Relaxed structures from a DFT study of Cl substituting for Co at the coincidence interface of B20 CoSi(001) with Ti-terminated TiN(111)

They can include metastable forms and reference structures, such as a clean host or a free molecule. Learned potentials proposed many of the starting structures, and made any amorphous part.

A periodic cell (ClCo71N45Si72Ti60), relaxed in r2SCAN with the first 54 atoms held:
249
Lattice="8.7644 0 0 -4.3822 13.1466 0 -0.7296 0.1152 23.0593" pbc="T T T"
N 1.45 0.997 18.618
N 7.294 0.954 18.637
N 2.917 3.534 18.581
N 0.014 3.611 18.566
N 5.823 3.569 18.634
N -1.472 6.168 18.585
N 1.44 6.208 18.599
N 4.365 6.162 18.616
N 4.38 0.949 18.683
N -2.945 8.817 18.679
N -0.006 8.824 18.674
N 2.901 8.774 18.662
N -1.475 11.44 18.699
N -4.361 11.509 18.673
N 1.457 11.472 18.734
Ti 2.895 5.268 19.647
Ti -1.435 2.768 19.661
Ti -1.472 7.897 19.737
Ti 2.973 10.552 19.706
Ti 0.004 0.122 19.779
Ti 2.877 0.099 19.753
Ti 4.371 2.693 19.843
Ti 1.453 2.789 19.82
Ti 5.835 5.296 19.815
Ti -0.015 5.352 19.8
Ti 4.337 7.865 19.83
Ti -2.953 10.542 19.849
Ti 1.444 7.903 19.906
Ti -0.01 10.596 19.942
Ti 1.472 13.241 19.915
Co -0.924 4.048 21.729
Co 3.558 4.154 21.725
Si 2.731 1.835 21.796
Si -1.687 6.347 21.818
Si 2.69 6.474 21.803
Si 6.923 1.785 21.872
Co -0.784 8.612 21.863
Co 3.519 8.699 21.856
Co -0.718 12.825 21.891
Co 3.406 12.785 21.879
Si -1.666 10.73 22
Si 2.469 10.727 22.034
Si 1.313 4.169 22.196
Si -3.056 12.839 22.184
Si 5.69 4.057 22.405
Si -3.041 8.518 22.393
Co 0.435 1.923 22.494
Co 0.453 6.366 22.608
Co 4.849 6.366 22.59
Si 1.326 8.508 22.609
Co 4.795 1.92 22.721
Co -3.926 10.729 22.677
Si 1.307 12.811 22.71
Co 0.402 10.696 22.89
Co -1.027 5.255 0.841
Co 3.338 5.263 0.8
Co 3.315 0.84 0.85
Co 7.766 0.88 0.939
Si -0.126 3.106 0.873
Si 4.193 3.128 0.883
Si -0.153 7.5 0.942
Si 4.253 7.52 0.926
Co -1.056 9.616 0.971
Co 3.356 9.652 1.011
Si -0.19 11.889 1.048
Si 4.259 11.872 1.017
Si 1.215 0.919 1.688
Si 1.219 5.29 1.664
Si 5.593 5.298 1.66
Si 5.58 0.929 1.773
Co 2.085 3.05 1.751
Co 6.486 3.061 1.773
Co -2.296 7.444 1.797
Co 2.1 7.44 1.804
Si -3.171 9.69 1.765
Si 1.211 9.673 1.857
Co -2.303 11.83 1.864
Co 2.098 11.835 1.898
Co -0.103 3.985 3.028
Co 4.273 3.987 3.02
Si 3.388 1.749 3.106
Si 7.791 1.756 3.127
Si -0.978 6.115 3.084
Si 3.414 6.12 3.079
Co -0.118 8.349 3.103
Co 4.281 8.364 3.096
Co -0.115 12.766 3.133
Co 4.286 12.767 3.126
Si -0.987 10.512 3.182
Si 3.42 10.523 3.197
Si 2.034 3.933 3.885
Si 6.416 3.938 3.896
Co 1.161 6.174 3.949
Si -2.342 8.32 3.947
Co 1.168 1.791 3.982
Co 5.539 1.794 3.987
Co 5.545 6.174 3.951
Si 2.046 8.32 3.952
Co -3.213 10.563 4.041
Co 1.159 10.568 4.043
Si -2.356 12.706 3.98
Si 2.034 12.709 3.997
Co -1.031 5.263 5.224
Co 3.36 5.257 5.21
Co 3.348 0.877 5.277
Co 7.744 0.884 5.281
Si -0.164 3.112 5.272
Si 4.219 3.111 5.267
Si -0.154 7.499 5.303
Si 4.242 7.507 5.3
Co -1.033 9.65 5.308
Co 3.367 9.65 5.311
Si -0.157 11.885 5.373
Si 4.235 11.89 5.374
Si 5.604 0.919 6.14
Co 2.08 3.046 6.13
Co 6.477 3.053 6.141
Si 1.216 5.304 6.061
Si 5.606 5.3 6.078
Co 2.089 7.472 6.145
Si 1.2 0.925 6.155
Co -2.302 7.454 6.176
Si -3.154 9.708 6.183
Si 1.231 9.72 6.166
Co -2.298 11.84 6.246
Co 2.1 11.84 6.241
Co -0.102 3.989 7.364
Co 4.289 3.981 7.368
Si 3.424 6.147 7.4
Co -0.087 8.403 7.424
Si 3.387 1.73 7.494
Si -0.98 6.132 7.47
Co 4.311 8.375 7.461
Co -4.474 12.774 7.511
Co -0.076 12.762 7.499
Si 7.801 1.76 7.583
Si -0.967 10.547 7.595
Si 3.435 10.542 7.602
Si 1.98 3.907 8.222
Co 1.164 6.187 8.247
Co 5.592 1.783 8.33
Si 6.439 3.954 8.253
Si -2.321 8.307 8.34
Si 2.116 8.341 8.277
Co 1.126 1.822 8.436
Co 5.547 6.18 8.354
Co 1.183 10.574 8.431
Si -2.371 12.694 8.397
Si 2.083 12.717 8.402
Co -3.222 10.565 8.474
Co 3.283 5.219 9.414
Co -0.901 5.169 9.54
Co 3.35 0.862 9.632
Si 4.205 3.059 9.587
Si 0.091 7.648 9.589
Co -0.994 9.573 9.722
Co 3.405 9.584 9.725
Co 7.767 0.855 9.839
Si 4.29 7.432 9.789
Si -0.124 11.889 9.94
Si 4.261 11.753 10.176
Si -0.112 3.074 10.254
Co 6.342 3.157 10.432
Si 5.189 5.063 10.381
Si 1.285 5.228 10.357
Co 2.144 7.362 10.45
Si 5.498 1.008 10.483
Co 2.208 3.107 10.465
Si 1.286 9.641 10.55
Si 1.288 0.943 10.56
Si -3.117 9.467 10.553
Co -2.258 11.776 10.621
Co 2.023 11.906 10.626
Cl -1.525 6.386 11.149
Ti 4.388 2.669 12.437
Ti 2.921 5.333 12.42
Ti 2.905 0.085 12.524
Ti 4.326 8.059 12.451
Ti -0.014 10.631 12.53
Ti -4.401 13.145 12.532
Ti 7.304 2.619 12.585
Ti 1.412 2.675 12.61
Ti -0.034 5.296 12.592
Ti 1.441 8.03 12.615
Ti -1.501 8.146 12.61
Ti 2.906 10.585 12.57
Ti 5.86 5.335 12.709
Ti -2.955 10.67 12.711
Ti 1.48 13.157 12.703
N 2.92 1.821 13.679
N 5.824 1.817 13.734
N -1.457 4.39 13.727
N 4.35 4.426 13.663
N 1.473 4.459 13.695
N -0.024 7.102 13.704
N 2.905 7.093 13.682
N 5.807 7.159 13.693
N -0.021 12.355 13.732
N -0.016 1.777 13.75
N 4.356 9.728 13.765
N -1.482 9.794 13.765
N 1.446 9.762 13.78
N 2.926 12.313 13.796
N -2.928 12.396 13.777
Ti 1.452 0.949 14.939
Ti 4.365 0.96 14.949
Ti -0.022 3.583 14.942
Ti 2.93 3.574 14.867
Ti 5.826 3.552 14.896
Ti -1.473 6.222 14.931
Ti 1.458 6.207 14.88
Ti 4.354 6.216 14.881
Ti 2.913 8.834 14.936
Ti 7.303 0.937 14.965
Ti -2.943 8.841 14.95
Ti -0.028 8.86 14.952
Ti -1.446 11.476 14.965
Ti 1.436 11.453 14.971
Ti 4.356 11.482 14.997
N 2.914 5.336 16.13
N 1.464 2.707 16.164
N 4.371 2.698 16.16
N 7.287 2.698 16.168
N -0.011 5.347 16.153
N 5.821 5.338 16.151
N -1.479 7.966 16.189
N 1.443 7.966 16.185
N 4.364 7.959 16.178
N -2.929 10.592 16.226
N -0.012 10.59 16.233
N 2.906 10.577 16.218
N -4.388 13.219 16.209
N -1.46 13.214 16.205
N 1.439 13.209 16.219
Ti 0.008 1.821 17.411
Ti 2.914 1.83 17.424
Ti 5.822 1.812 17.428
Ti 1.441 4.445 17.359
Ti 4.39 4.442 17.399
Ti -1.483 4.469 17.407
Ti -0.003 7.083 17.422
Ti 2.904 7.091 17.422
Ti 5.815 7.078 17.429
Ti -2.933 12.328 17.437
Ti -1.469 9.724 17.486
Ti 1.436 9.717 17.484
Ti 4.372 9.708 17.469
Ti 0.005 12.33 17.508
Ti 2.904 12.355 17.474

A periodic cell (ClCo71N45Si72Ti60), relaxed in r2SCAN with the first 54 atoms held:
249
Lattice="8.7644 0 0 -4.3822 13.1466 0 -0.7296 0.1152 23.0593" pbc="T T T"
N 1.45 0.997 18.618
N 7.294 0.954 18.637
N 2.917 3.534 18.581
N 0.014 3.611 18.566
N 5.823 3.569 18.634
N -1.472 6.168 18.585
N 1.44 6.208 18.599
N 4.365 6.162 18.616
N 4.38 0.949 18.683
N -2.945 8.817 18.679
N -0.006 8.824 18.674
N 2.901 8.774 18.662
N -1.475 11.44 18.699
N -4.361 11.509 18.673
N 1.457 11.472 18.734
Ti 2.895 5.268 19.647
Ti -1.435 2.768 19.661
Ti -1.472 7.897 19.737
Ti 2.973 10.552 19.706
Ti 0.004 0.122 19.779
Ti 2.877 0.099 19.753
Ti 4.371 2.693 19.843
Ti 1.453 2.789 19.82
Ti 5.835 5.296 19.815
Ti -0.015 5.352 19.8
Ti 4.337 7.865 19.83
Ti -2.953 10.542 19.849
Ti 1.444 7.903 19.906
Ti -0.01 10.596 19.942
Ti 1.472 13.241 19.915
Co -0.924 4.048 21.729
Co 3.558 4.154 21.725
Si 2.731 1.835 21.796
Si -1.687 6.347 21.818
Si 2.69 6.474 21.803
Si 6.923 1.785 21.872
Co -0.784 8.612 21.863
Co 3.519 8.699 21.856
Co -0.718 12.825 21.891
Co 3.406 12.785 21.879
Si -1.666 10.73 22
Si 2.469 10.727 22.034
Si 1.313 4.169 22.196
Si -3.056 12.839 22.184
Si 5.69 4.057 22.405
Si -3.041 8.518 22.393
Co 0.435 1.923 22.494
Co 0.453 6.366 22.608
Co 4.849 6.366 22.59
Si 1.326 8.508 22.609
Co 4.795 1.92 22.721
Co -3.926 10.729 22.677
Si 1.307 12.811 22.71
Co 0.402 10.696 22.89
Co -1.032 5.259 0.843
Co 3.333 5.266 0.802
Co 3.31 0.846 0.852
Co 7.761 0.886 0.941
Si -0.129 3.111 0.876
Si 4.19 3.133 0.886
Si -0.158 7.502 0.943
Si 4.248 7.522 0.928
Co -1.062 9.62 0.971
Co 3.351 9.656 1.011
Si -0.193 11.894 1.046
Si 4.255 11.877 1.016
Si 1.211 0.93 1.689
Si 1.213 5.296 1.668
Si 5.587 5.304 1.664
Si 5.574 0.939 1.775
Co 2.079 3.06 1.758
Co 6.48 3.071 1.776
Co -2.302 7.448 1.8
Co 2.092 7.444 1.805
Si -3.177 9.695 1.765
Si 1.205 9.679 1.859
Co -2.308 11.84 1.862
Co 2.091 11.845 1.897
Co -0.111 3.996 3.033
Co 4.262 4 3.028
Si 3.38 1.763 3.112
Si 7.785 1.771 3.131
Si -0.986 6.123 3.093
Si 3.4 6.127 3.088
Co -0.126 8.356 3.103
Co 4.27 8.37 3.096
Co -0.125 12.779 3.13
Co 4.278 12.783 3.122
Si -0.994 10.521 3.179
Si 3.41 10.534 3.191
Si 2.022 3.95 3.897
Si 6.408 3.953 3.901
Si -2.353 8.331 3.945
Co 1.158 1.812 3.99
Co 5.529 1.814 3.988
Co 1.152 6.186 3.962
Co 5.531 6.183 3.958
Si 2.031 8.327 3.955
Co -3.223 10.581 4.03
Co 1.147 10.582 4.041
Si -2.363 12.725 3.978
Si 2.023 12.729 3.992
Co -1.038 5.271 5.237
Co 3.327 5.276 5.236
Co 3.337 0.9 5.283
Co 7.734 0.905 5.283
Si -0.168 3.134 5.295
Si 4.207 3.133 5.28
Si -0.168 7.511 5.312
Si 4.217 7.513 5.299
Co -1.039 9.664 5.302
Co 3.34 9.669 5.295
Si -0.172 11.903 5.368
Si 4.226 11.914 5.362
Si 5.588 0.946 6.141
Co 6.468 3.072 6.149
Si 1.186 5.332 6.099
Si 5.59 5.319 6.08
Si 1.195 0.947 6.158
Co 2.068 3.078 6.152
Co -2.303 7.471 6.161
Co 2.057 7.482 6.17
Si -3.159 9.73 6.157
Si 1.208 9.734 6.172
Co -2.306 11.857 6.242
Co 2.079 11.874 6.221
Co -0.112 4.015 7.419
Co 4.269 4.008 7.383
Co -0.104 8.399 7.44
Co 4.281 8.433 7.407
Si 3.383 1.764 7.513
Si -0.987 6.154 7.51
Si 3.356 6.172 7.459
Si 3.417 10.586 7.542
Co -4.486 12.796 7.508
Co -0.094 12.785 7.49
Si 7.786 1.776 7.58
Si -0.978 10.547 7.602
Si 2.004 3.945 8.238
Co 5.563 1.816 8.342
Si 6.432 3.959 8.257
Co 5.514 6.191 8.261
Si -2.254 8.343 8.3
Si 1.996 8.36 8.331
Co 1.127 1.839 8.422
Co 1.1 6.261 8.383
Co -3.22 10.586 8.445
Co 1.154 10.622 8.405
Si -2.372 12.713 8.388
Si 2.06 12.748 8.388
Co 3.284 5.249 9.502
Si 4.447 7.718 9.516
Co 3.347 0.871 9.633
Co -1.038 5.207 9.649
Co 3.362 9.672 9.612
Si 4.224 3.139 9.66
Co 7.746 0.882 9.828
Co -0.966 9.577 9.762
Si -0.137 11.888 9.949
Si -0.162 3.057 10.138
Si -0.08 7.403 10.144
Si 4.256 11.832 10.087
Si 1.141 5.084 10.339
Si 5.424 5.226 10.294
Si 5.476 1.016 10.485
Co 2.195 3.088 10.458
Co 6.322 3.162 10.477
Co -2.349 7.29 10.474
Si 1.272 9.704 10.508
Si 1.28 0.947 10.557
Si -3.132 9.552 10.563
Co -2.274 11.79 10.62
Co 2.028 11.926 10.613
Cl 2.952 6.993 11.052
Ti 4.384 2.662 12.449
Ti 2.906 0.072 12.52
Ti 2.877 5.214 12.475
Ti -0.04 5.397 12.532
Ti -1.467 8.047 12.528
Ti 4.459 8.05 12.51
Ti -0.01 10.626 12.548
Ti -4.4 13.133 12.528
Ti 1.404 2.65 12.615
Ti 7.298 2.642 12.581
Ti 1.432 7.988 12.553
Ti 2.913 10.559 12.552
Ti 5.892 5.351 12.655
Ti -2.929 10.656 12.743
Ti 1.484 13.152 12.698
N 4.385 4.431 13.645
N -0.025 1.769 13.743
N 2.916 1.815 13.681
N 5.832 1.811 13.73
N -1.45 4.401 13.684
N 1.424 4.456 13.684
N -0.014 7.101 13.718
N 2.923 7.089 13.745
N 5.843 7.133 13.719
N 1.456 9.729 13.747
N -0.017 12.348 13.729
N -1.465 9.749 13.75
N 4.367 9.719 13.772
N 2.929 12.303 13.788
N -2.926 12.392 13.778
Ti 1.452 0.94 14.937
Ti 4.363 0.947 14.944
Ti 5.828 3.548 14.896
Ti -0.028 3.587 14.93
Ti 2.932 3.575 14.877
Ti -1.47 6.202 14.913
Ti 1.452 6.194 14.891
Ti 4.36 6.191 14.889
Ti -0.015 8.842 14.931
Ti 2.91 8.839 14.943
Ti 7.308 0.932 14.958
Ti -2.925 8.832 14.963
Ti 1.44 11.447 14.963
Ti -1.44 11.478 14.972
Ti 4.358 11.473 14.992
N 2.915 5.327 16.135
N 5.827 5.334 16.15
N 1.462 2.706 16.16
N 4.372 2.694 16.156
N 7.286 2.693 16.164
N -0.007 5.343 16.154
N -1.469 7.959 16.19
N 1.446 7.962 16.18
N 4.371 7.956 16.179
N -2.924 10.585 16.226
N -0.009 10.579 16.225
N 2.908 10.571 16.215
N -4.388 13.217 16.207
N -1.457 13.21 16.205
N 1.44 13.203 16.213
Ti 0.007 1.822 17.408
Ti 2.915 1.827 17.419
Ti 5.824 1.811 17.424
Ti 1.442 4.44 17.364
Ti 4.391 4.439 17.403
Ti -1.48 4.468 17.402
Ti -0.003 7.084 17.419
Ti 2.907 7.09 17.419
Ti 5.818 7.078 17.435
Ti -2.932 12.324 17.434
Ti -1.464 9.724 17.489
Ti 1.437 9.716 17.483
Ti 4.375 9.707 17.473
Ti 0.006 12.326 17.507
Ti 2.906 12.35 17.47

A periodic cell (ClCo71N45Si72Ti60), relaxed in r2SCAN with the first 54 atoms held:
249
Lattice="8.7644 0 0 -4.3822 13.1466 0 -0.7296 0.1152 23.0593" pbc="T T T"
N 1.45 0.997 18.618
N 7.294 0.954 18.637
N 2.917 3.534 18.581
N 0.014 3.611 18.566
N 5.823 3.569 18.634
N -1.472 6.168 18.585
N 1.44 6.208 18.599
N 4.365 6.162 18.616
N 4.38 0.949 18.683
N -2.945 8.817 18.679
N -0.006 8.824 18.674
N 2.901 8.774 18.662
N -1.475 11.44 18.699
N -4.361 11.509 18.673
N 1.457 11.472 18.734
Ti 2.895 5.268 19.647
Ti -1.435 2.768 19.661
Ti -1.472 7.897 19.737
Ti 2.973 10.552 19.706
Ti 0.004 0.122 19.779
Ti 2.877 0.099 19.753
Ti 4.371 2.693 19.843
Ti 1.453 2.789 19.82
Ti 5.835 5.296 19.815
Ti -0.015 5.352 19.8
Ti 4.337 7.865 19.83
Ti -2.953 10.542 19.849
Ti 1.444 7.903 19.906
Ti -0.01 10.596 19.942
Ti 1.472 13.241 19.915
Co -0.924 4.048 21.729
Co 3.558 4.154 21.725
Si 2.731 1.835 21.796
Si -1.687 6.347 21.818
Si 2.69 6.474 21.803
Si 6.923 1.785 21.872
Co -0.784 8.612 21.863
Co 3.519 8.699 21.856
Co -0.718 12.825 21.891
Co 3.406 12.785 21.879
Si -1.666 10.73 22
Si 2.469 10.727 22.034
Si 1.313 4.169 22.196
Si -3.056 12.839 22.184
Si 5.69 4.057 22.405
Si -3.041 8.518 22.393
Co 0.435 1.923 22.494
Co 0.453 6.366 22.608
Co 4.849 6.366 22.59
Si 1.326 8.508 22.609
Co 4.795 1.92 22.721
Co -3.926 10.729 22.677
Si 1.307 12.811 22.71
Co 0.402 10.696 22.89
Co 3.306 0.84 0.85
Co -1.037 5.256 0.841
Co 3.328 5.262 0.8
Co 7.757 0.881 0.94
Si -0.136 3.105 0.872
Si 4.184 3.127 0.881
Si -0.163 7.498 0.941
Si 4.244 7.518 0.926
Co -1.066 9.616 0.969
Co 3.346 9.652 1.01
Si -0.199 11.888 1.045
Si 4.249 11.871 1.016
Si 1.204 0.919 1.687
Co 2.072 3.052 1.749
Si 1.207 5.289 1.665
Si 5.581 5.297 1.661
Si 5.568 0.928 1.772
Co 6.474 3.061 1.772
Co -2.307 7.443 1.796
Co 2.087 7.438 1.802
Si -3.183 9.688 1.764
Si 1.199 9.671 1.856
Co -2.314 11.83 1.861
Co 2.086 11.835 1.896
Co -0.122 3.984 3.027
Co 4.253 3.988 3.019
Si 3.369 1.75 3.104
Si 7.774 1.756 3.127
Si -0.995 6.114 3.087
Si 3.393 6.119 3.08
Co -0.135 8.348 3.102
Co 4.262 8.363 3.093
Co -0.133 12.766 3.13
Co 4.268 12.768 3.122
Si -1.006 10.508 3.18
Si 3.4 10.519 3.196
Si 2.009 3.936 3.884
Si 6.396 3.939 3.894
Co 5.522 6.173 3.95
Si -2.362 8.317 3.944
Co 1.148 1.795 3.983
Co 5.519 1.795 3.986
Co 1.139 6.176 3.955
Si 2.024 8.317 3.952
Co -3.234 10.561 4.035
Co 1.138 10.562 4.041
Si -2.377 12.705 3.976
Si 2.015 12.705 3.993
Co -1.05 5.259 5.226
Co 3.322 5.258 5.21
Co 3.317 0.88 5.273
Co 7.725 0.883 5.278
Si -0.189 3.114 5.281
Si 4.189 3.114 5.262
Si -0.178 7.501 5.315
Si 4.215 7.508 5.299
Co -1.057 9.644 5.308
Co 3.334 9.648 5.307
Si -0.188 11.877 5.357
Si 4.208 11.885 5.367
Si 5.58 0.911 6.124
Co 2.045 3.054 6.137
Co 6.445 3.053 6.135
Si 1.178 5.31 6.078
Si 5.58 5.3 6.064
Si 1.17 0.925 6.151
Co -2.32 7.461 6.166
Co 2.054 7.483 6.152
Si -3.183 9.702 6.174
Si 1.189 9.709 6.174
Co -2.326 11.831 6.234
Co 2.071 11.829 6.23
Co -0.157 3.987 7.394
Co 4.24 3.994 7.365
Si 3.378 6.16 7.397
Si 3.342 1.728 7.481
Si -1.01 6.133 7.49
Co -0.133 8.387 7.465
Co 4.27 8.386 7.455
Co -0.095 12.744 7.462
Co 4.261 12.77 7.506
Si 7.776 1.748 7.575
Si -1.001 10.525 7.599
Si 3.396 10.536 7.594
Si 1.932 3.945 8.221
Si 6.424 3.938 8.248
Co 5.513 6.18 8.248
Co 5.593 1.729 8.312
Co 1.118 6.24 8.254
Si -2.343 8.312 8.337
Si 2.027 8.351 8.309
Co 1.149 10.569 8.425
Si -2.41 12.677 8.367
Si 2.054 12.693 8.403
Co 1.074 1.883 8.495
Co -3.255 10.556 8.464
Si 4.233 3.046 9.441
Co 3.244 5.251 9.426
Co 3.324 0.823 9.544
Co -1.06 5.224 9.643
Si 4.247 7.455 9.722
Co -1.012 9.587 9.744
Co 3.374 9.596 9.713
Co 7.706 0.839 9.852
Si -0.152 7.475 9.868
Si -0.159 11.863 9.924
Si 4.222 11.78 10.144
Si -0.205 3.09 10.177
Si 5.371 5.223 10.275
Si 1.134 5.443 10.337
Si 1.279 0.895 10.536
Si 5.398 1.007 10.506
Co 6.25 3.146 10.468
Co -2.34 7.252 10.478
Co 2.152 7.404 10.464
Si -3.171 9.47 10.539
Si 1.23 9.603 10.528
Co -2.292 11.766 10.607
Co 1.979 11.889 10.63
Cl 2.893 3.506 11.198
Ti 2.924 0.077 12.512
Ti -0.039 5.343 12.519
Ti 2.877 5.437 12.511
Ti 4.372 8.033 12.451
Ti -1.517 8.053 12.527
Ti -0.009 10.632 12.539
Ti -4.396 13.134 12.536
Ti 4.477 2.625 12.622
Ti 7.317 2.648 12.56
Ti 5.881 5.359 12.635
Ti 1.437 8.039 12.624
Ti 2.913 10.577 12.552
Ti 1.391 2.655 12.665
Ti -2.941 10.66 12.7
Ti 1.509 13.151 12.707
N -0.019 1.764 13.743
N 2.935 1.808 13.724
N -1.45 4.41 13.687
N 1.451 4.497 13.693
N 4.383 4.47 13.679
N -0.035 7.103 13.669
N 2.91 7.144 13.714
N 5.821 7.144 13.697
N -1.476 9.758 13.733
N -0.003 12.352 13.732
N 5.886 1.788 13.782
N 4.363 9.721 13.757
N 1.453 9.764 13.773
N 2.943 12.303 13.793
N -2.918 12.387 13.773
Ti 1.472 0.947 14.937
Ti -0.007 3.586 14.915
Ti 2.93 3.597 14.899
Ti 5.855 3.561 14.917
Ti -1.475 6.218 14.898
Ti 1.443 6.21 14.882
Ti 4.363 6.218 14.888
Ti -2.934 8.839 14.941
Ti -0.025 8.848 14.935
Ti 2.916 8.837 14.94
Ti 4.369 0.946 14.966
Ti 7.318 0.94 14.979
Ti 1.445 11.447 14.969
Ti -1.439 11.477 14.958
Ti 4.368 11.477 14.994
N 2.914 5.341 16.138
N 5.828 5.343 16.149
N 1.466 2.71 16.164
N 4.378 2.702 16.167
N 7.3 2.704 16.175
N -0.01 5.349 16.15
N -1.475 7.963 16.181
N 1.442 7.971 16.187
N 4.371 7.965 16.18
N -2.921 10.586 16.221
N -0.01 10.583 16.227
N 2.912 10.579 16.22
N -4.376 13.211 16.213
N -1.453 13.208 16.209
N 1.449 13.204 16.224
Ti 0.01 1.826 17.406
Ti 2.918 1.83 17.428
Ti 5.826 1.813 17.43
Ti 1.441 4.45 17.367
Ti 4.394 4.444 17.407
Ti -1.479 4.47 17.402
Ti -0.004 7.09 17.421
Ti 2.905 7.091 17.418
Ti 5.821 7.077 17.424
Ti -2.93 12.322 17.436
Ti -1.467 9.723 17.483
Ti 1.437 9.717 17.485
Ti 4.375 9.707 17.469
Ti 0.008 12.326 17.512
Ti 2.908 12.351 17.479
